Relaxed structures: Fm-3m TiN(100) on R-3m RbSmS2(0001)

10 cells of TiN(100) on 6 of RbSmS2(0001), with [001] along [1-210]; the film is strained by +1.6% and −2.2% in the plane and +0.4% along its normal. The learned potential PET-MAD placed the film on the substrate, for up to three pairs of terminations. DFT then relaxed up to 6 Å on each side of the interface, with the rest of the substrate held and the rest of the film rigid, and the same atoms of each slab alone.

The interface (60 N, 18 Rb, 36 S, 18 Sm and 60 Ti atoms), relaxed in r2SCAN+rVV10:
192
Lattice="-8.2766 0 0 -2.0691 -10.7516 0 0 0 50.4" pbc="T T F"
Rb -8.308 -7.187 7.201
Rb -2.1 -3.603 7.201
Rb -4.17 -0.019 7.201
S -6.225 -8.371 9.22
S -8.295 -4.787 9.22
S -2.087 -1.204 9.22
S -2.061 -8.356 9.257
S -4.13 -4.772 9.257
S -6.199 -1.188 9.257
Sm -4.125 -9.551 10.641
Sm -6.194 -5.967 10.641
Sm -8.263 -2.383 10.641
Sm -8.303 -9.57 10.695
Sm -2.095 -5.986 10.695
Sm -4.164 -2.402 10.695
S -6.194 -10.741 12.118
S -8.263 -7.157 12.118
S -4.157 -7.176 12.114
S -6.226 -3.592 12.114
S -2.055 -3.574 12.118
S -0.019 -0.009 12.114
Rb -6.207 -8.362 14.411
Rb -2.069 -8.362 14.411
Rb -8.277 -4.779 14.411
Rb -4.138 -4.779 14.411
Rb -6.207 -1.195 14.411
Rb -2.069 -1.195 14.411
S -8.277 -9.557 16.722
S -4.138 -9.557 16.722
S -6.207 -5.973 16.722
S -2.069 -5.973 16.722
S -8.277 -2.389 16.722
S -4.138 -2.389 16.722
Sm -8.277 -7.168 18.227
Sm -4.138 -7.168 18.227
Sm -6.207 -3.584 18.227
Sm -2.069 -3.584 18.227
Sm -4.138 0 18.227
Sm 0 0 18.227
S -6.207 -8.362 19.733
S -2.069 -8.362 19.733
S -8.277 -4.779 19.733
S -4.138 -4.779 19.733
S -6.207 -1.195 19.733
S -2.069 -1.195 19.733
Rb -8.277 -9.557 22.044
Rb -4.138 -9.557 22.044
Rb -6.207 -5.973 22.044
Rb -2.069 -5.973 22.044
Rb -8.277 -2.389 22.044
Rb -4.138 -2.389 22.044
S -10.329 -10.743 24.34
S -8.293 -7.178 24.334
S -4.122 -7.158 24.341
S -6.191 -3.576 24.341
S -2.088 -3.594 24.335
S -4.156 -0.01 24.334
Sm -6.189 -8.352 25.818
Sm -8.26 -4.769 25.818
Sm -2.052 -1.183 25.819
Sm -2.092 -8.374 25.872
Sm -4.159 -4.791 25.875
Sm -6.229 -1.208 25.871
S -4.147 -9.561 27.325
S -6.22 -5.979 27.331
S -8.287 -2.393 27.326
S -8.266 -9.551 27.355
S -2.058 -5.966 27.353
S -4.13 -2.382 27.356
Rb -6.196 -10.738 29.325
Rb -8.255 -7.158 29.328
Rb -2.041 -3.569 29.326
N -9.163 -8.93 32.492
N -5.031 -8.942 32.495
N -7.102 -6.789 32.487
N -2.959 -6.784 32.508
N -5.027 -4.636 32.509
N -0.892 -4.636 32.479
N -7.095 -2.485 32.51
N -2.955 -2.486 32.479
N -5.023 -0.333 32.485
N -0.888 -0.337 32.51
Ti -7.096 -8.935 32.682
Ti -2.959 -8.937 32.654
Ti -9.174 -6.784 32.688
Ti -5.026 -6.787 32.653
Ti -7.093 -4.632 32.659
Ti -2.966 -4.644 32.679
Ti -5.03 -2.491 32.66
Ti -0.88 -2.478 32.676
Ti -7.099 -0.335 32.655
Ti -2.949 -0.336 32.684
N -2.958 -8.936 34.649
N -5.029 -6.786 34.648
N -7.097 -4.635 34.65
N -7.095 -0.335 34.649
Ti -9.17 -8.939 34.681
N -7.097 -8.936 34.66
Ti -5.024 -8.934 34.681
N -9.167 -6.785 34.663
Ti -7.094 -6.784 34.678
Ti -2.963 -6.789 34.684
Ti -9.164 -4.634 34.679
Ti -5.03 -4.637 34.682
N -2.959 -4.637 34.659
Ti -7.094 -2.485 34.682
N -5.026 -2.486 34.65
Ti -2.959 -2.487 34.678
N -0.888 -2.485 34.658
Ti -5.029 -0.338 34.677
N -2.957 -0.336 34.661
Ti -0.885 -0.333 34.684
Ti -2.958 -8.936 36.75
N -9.166 -8.936 36.807
Ti -7.096 -8.936 36.752
N -5.027 -8.936 36.806
Ti -9.165 -6.785 36.752
N -7.096 -6.786 36.806
Ti -5.029 -6.787 36.75
N -2.959 -6.786 36.808
N -9.165 -4.635 36.806
Ti -7.097 -4.637 36.75
N -5.027 -4.636 36.807
Ti -2.958 -4.634 36.752
N -7.096 -2.485 36.807
Ti -5.026 -2.484 36.75
N -2.958 -2.485 36.806
Ti -0.889 -2.486 36.752
Ti -7.095 -0.334 36.75
N -5.027 -0.335 36.806
Ti -2.959 -0.336 36.752
N -0.888 -0.335 36.807
Ti -9.165 -8.935 38.923
N -7.095 -8.936 38.892
Ti -5.027 -8.935 38.923
N -2.957 -8.936 38.892
N -9.164 -6.786 38.892
Ti -7.096 -6.785 38.923
N -5.026 -6.786 38.892
Ti -2.958 -6.785 38.923
Ti -9.165 -4.635 38.923
N -7.095 -4.635 38.892
Ti -5.027 -4.635 38.923
N -2.957 -4.635 38.892
Ti -7.096 -2.484 38.923
N -5.026 -2.485 38.892
Ti -2.958 -2.484 38.923
N -0.887 -2.485 38.892
N -7.095 -0.335 38.892
Ti -5.027 -0.334 38.923
N -2.957 -0.335 38.892
Ti -0.889 -0.334 38.923
N -9.165 -8.937 41.026
Ti -7.097 -8.937 41.006
N -5.026 -8.937 41.026
Ti -2.959 -8.937 41.006
Ti -9.166 -6.787 41.006
N -7.096 -6.787 41.026
Ti -5.028 -6.787 41.006
N -2.957 -6.787 41.026
N -9.165 -4.636 41.026
Ti -7.097 -4.636 41.006
N -5.026 -4.636 41.026
Ti -2.959 -4.636 41.006
N -7.096 -2.486 41.026
Ti -5.028 -2.486 41.006
N -2.957 -2.486 41.026
Ti -0.89 -2.486 41.006
Ti -7.097 -0.336 41.006
N -5.026 -0.336 41.026
Ti -2.959 -0.336 41.006
N -0.888 -0.336 41.026
Ti -9.164 -8.938 43.01
Ti -5.026 -8.938 43.01
Ti -7.095 -6.788 43.01
Ti -2.957 -6.788 43.01
Ti -9.164 -4.637 43.01
Ti -5.026 -4.637 43.01
Ti -7.095 -2.487 43.01
Ti -2.957 -2.487 43.01
Ti -5.026 -0.337 43.01
Ti -0.888 -0.337 43.01
N -7.094 -8.934 43.198
N -2.956 -8.934 43.198
N -9.163 -6.784 43.198
N -5.025 -6.784 43.198
N -7.094 -4.634 43.198
N -2.956 -4.634 43.198
N -5.025 -2.484 43.198
N -0.887 -2.484 43.198
N -7.094 -0.333 43.198
N -2.956 -0.333 43.198

The strained slab of Fm-3m TiN(100) alone (60 N and 60 Ti atoms), relaxed in r2SCAN+rVV10:
120
Lattice="-8.2766 0 0 -2.0691 -10.7516 0 0 0 24" pbc="T T F"
N -9.167 -8.934 6.651
N -5.029 -8.934 6.651
N -7.098 -6.784 6.651
N -2.96 -6.784 6.651
N -9.167 -4.634 6.651
N -5.029 -4.634 6.652
N -7.098 -2.483 6.652
N -2.96 -2.483 6.652
N -5.029 -0.333 6.651
N -0.891 -0.333 6.651
Ti -7.098 -8.935 6.822
Ti -2.96 -8.935 6.822
Ti -9.167 -6.784 6.822
Ti -5.029 -6.784 6.822
Ti -7.098 -4.634 6.822
Ti -2.96 -4.634 6.822
Ti -5.029 -2.483 6.822
Ti -0.891 -2.483 6.822
Ti -7.098 -0.333 6.822
Ti -2.96 -0.333 6.822
Ti -9.167 -8.934 8.836
N -7.098 -8.934 8.806
Ti -5.029 -8.934 8.836
N -2.96 -8.934 8.806
N -9.167 -6.784 8.806
Ti -7.098 -6.784 8.836
N -5.029 -6.784 8.806
Ti -2.959 -6.784 8.835
Ti -9.167 -4.634 8.836
N -7.098 -4.633 8.806
Ti -5.029 -4.633 8.836
N -2.96 -4.633 8.806
Ti -7.098 -2.483 8.836
N -5.029 -2.483 8.806
Ti -2.959 -2.483 8.836
N -0.89 -2.483 8.806
N -7.098 -0.333 8.806
Ti -5.029 -0.333 8.836
N -2.96 -0.333 8.806
Ti -0.89 -0.333 8.836
Ti -7.098 -8.934 10.9
Ti -2.959 -8.934 10.9
Ti -9.167 -6.783 10.9
Ti -5.029 -6.784 10.9
Ti -7.098 -4.633 10.9
Ti -2.959 -4.633 10.9
Ti -5.029 -2.483 10.9
Ti -0.891 -2.483 10.9
Ti -7.098 -0.332 10.9
Ti -2.96 -0.333 10.9
N -9.167 -8.933 10.962
N -5.029 -8.934 10.963
N -7.098 -6.784 10.962
N -2.959 -6.783 10.962
N -9.167 -4.633 10.962
N -5.029 -4.633 10.962
N -7.098 -2.483 10.962
N -2.96 -2.483 10.962
N -5.029 -0.333 10.962
N -0.89 -0.332 10.962
N -7.097 -8.934 13.045
N -2.959 -8.934 13.045
N -9.166 -6.784 13.045
N -5.028 -6.784 13.045
N -7.097 -4.633 13.045
N -2.959 -4.633 13.045
N -5.028 -2.483 13.045
N -0.89 -2.483 13.045
N -7.097 -0.333 13.045
N -2.959 -0.333 13.045
Ti -9.168 -8.933 13.076
Ti -5.029 -8.933 13.076
Ti -7.098 -6.783 13.076
Ti -2.96 -6.783 13.076
Ti -5.029 -4.633 13.076
Ti -0.891 -4.633 13.076
Ti -7.098 -2.482 13.076
Ti -2.96 -2.482 13.076
Ti -5.029 -0.332 13.076
Ti -0.891 -0.332 13.076
N -9.167 -8.935 15.179
Ti -7.099 -8.935 15.159
N -5.029 -8.935 15.179
Ti -2.961 -8.935 15.159
Ti -9.168 -6.785 15.159
N -7.098 -6.785 15.179
Ti -5.03 -6.785 15.159
N -2.96 -6.785 15.179
N -9.167 -4.635 15.179
Ti -7.099 -4.634 15.159
N -5.029 -4.635 15.179
Ti -2.961 -4.634 15.159
N -7.098 -2.484 15.179
Ti -5.03 -2.484 15.159
N -2.96 -2.484 15.179
Ti -0.892 -2.484 15.159
Ti -7.099 -0.334 15.159
N -5.029 -0.334 15.179
Ti -2.961 -0.334 15.159
N -0.89 -0.334 15.179
Ti -9.166 -8.936 17.163
Ti -5.028 -8.936 17.163
Ti -7.097 -6.786 17.163
Ti -2.959 -6.786 17.163
Ti -9.166 -4.635 17.163
Ti -5.028 -4.635 17.163
Ti -7.097 -2.485 17.163
Ti -2.959 -2.485 17.163
Ti -5.028 -0.335 17.163
Ti -0.89 -0.335 17.163
N -7.096 -8.932 17.352
N -2.958 -8.932 17.352
N -9.166 -6.782 17.352
N -5.027 -6.782 17.352
N -7.096 -4.632 17.352
N -2.958 -4.632 17.352
N -5.027 -2.482 17.352
N -0.889 -2.482 17.352
N -7.096 -0.331 17.352
N -2.958 -0.331 17.352
